Relaxed surfaces of Nb3Rh2B4 (Immm)

Miller indices refer to the conventional cell with roughly a = 3.2 Å, b = 19.7 Å, c = 3.1 Å. A slab's termination, or an adsorbate's site, needn't be the most stable one. Unless it was free, the lattice is the bulk crystal's, which may come from another functional.

A (170) slab (20 B, 15 Nb and 10 Rh atoms), relaxed in r2SCAN:
45
Lattice="3.1055 0 0 1.5527 15.2552 0 0 0 24.0478" pbc="T T F"
Rh 1.553 4.263 7.449
B 3.105 8.809 7.445
B 1.553 13.028 7.562
B 1.553 8.178 7.711
Rh 3.105 1.836 7.845
Nb 3.105 6.314 7.801
Nb 1.553 10.59 7.897
B 3.105 12.411 7.934
Nb 3.105 14.776 7.947
B 3.105 0.284 9.565
B 3.105 11.265 9.597
Rh 3.105 4.255 9.77
Rh 1.553 6.595 9.839
Nb 3.105 8.844 9.835
Nb 1.553 2.117 9.952
Nb 1.553 13.113 9.963
B 1.553 10.672 10.257
B 3.105 14.966 10.267
B 3.105 2.936 11.645
B 3.105 13.825 11.705
Nb 3.105 0.467 12.024
Nb 1.553 4.772 11.99
Rh 1.553 9.217 11.964
Rh 3.105 6.971 12.084
Nb 3.105 11.416 12.058
B 1.553 2.363 12.343
B 1.553 13.252 12.403
B 1.553 1.222 13.781
B 3.105 5.517 13.791
Nb 3.105 3.075 14.085
Nb 3.105 14.071 14.096
Nb 1.553 7.345 14.213
Rh 3.105 9.593 14.209
Rh 1.553 11.934 14.278
B 3.105 0.649 14.482
B 1.553 4.924 14.451
Nb 1.553 1.413 16.101
B 1.553 3.778 16.114
Nb 3.105 5.598 16.15
Nb 1.553 9.875 16.247
Rh 1.553 14.352 16.202
B 3.105 8.01 16.337
B 3.105 3.16 16.485
B 1.553 7.379 16.603
Rh 3.105 11.925 16.598

A (141) slab (24 B, 18 Nb and 12 Rh atoms), relaxed in r2SCAN:
54
Lattice="4.5896 0 0 1.9076 10.6644 0 0 0 26.5262" pbc="T T F"
Rh 4.661 5.08 7.511
B 5.801 8.404 7.833
B 0.374 0.651 7.923
Nb 2.384 6.371 8.096
B 4.668 7.18 8.18
Nb 3.453 9.223 8.264
B 5.724 10.041 8.332
Nb 2.61 1.432 8.375
Rh 4.899 2.647 8.507
Rh 2.535 3.997 9.452
B 3.595 7.431 9.804
Nb 4.822 5.403 9.996
B 4.655 10.342 9.965
Nb 5.879 8.252 10.225
Nb 0.399 0.462 10.289
B 2.522 6.137 10.422
B 3.576 9.061 10.588
Rh 2.674 1.687 11.004
Rh 4.962 3.118 11.246
B 1.454 6.422 11.843
B 2.521 9.379 12.024
Nb 2.682 4.328 12.103
Nb 3.755 7.242 12.251
B 4.975 5.112 12.44
Nb 4.804 10.115 12.415
B 1.451 8.068 12.652
Rh 0.594 0.858 12.821
Rh 2.862 1.962 13.705
B 3.913 5.416 13.874
Nb 5.15 3.369 14.112
B 4.978 8.372 14.086
Nb 1.609 6.242 14.275
Nb 2.682 9.156 14.423
B 2.843 4.105 14.502
B 3.91 7.062 14.683
Rh 4.992 10.366 15.28
Rh 0.783 1.133 15.522
B 1.788 4.423 15.938
B 2.842 7.347 16.105
Nb 3.058 2.357 16.237
Nb 4.075 5.232 16.301
Nb 5.132 8.081 16.531
B 0.709 3.142 16.561
B 1.769 6.053 16.722
Rh 2.829 9.487 17.074
Rh 3.148 0.173 18.019
Nb 0.847 1.388 18.151
B 4.23 3.443 18.194
Nb 1.912 4.261 18.262
B 5.286 6.304 18.346
Nb 2.98 7.113 18.43
B 3.083 2.169 18.604
B 4.153 5.08 18.693
Rh 5.293 8.404 19.015
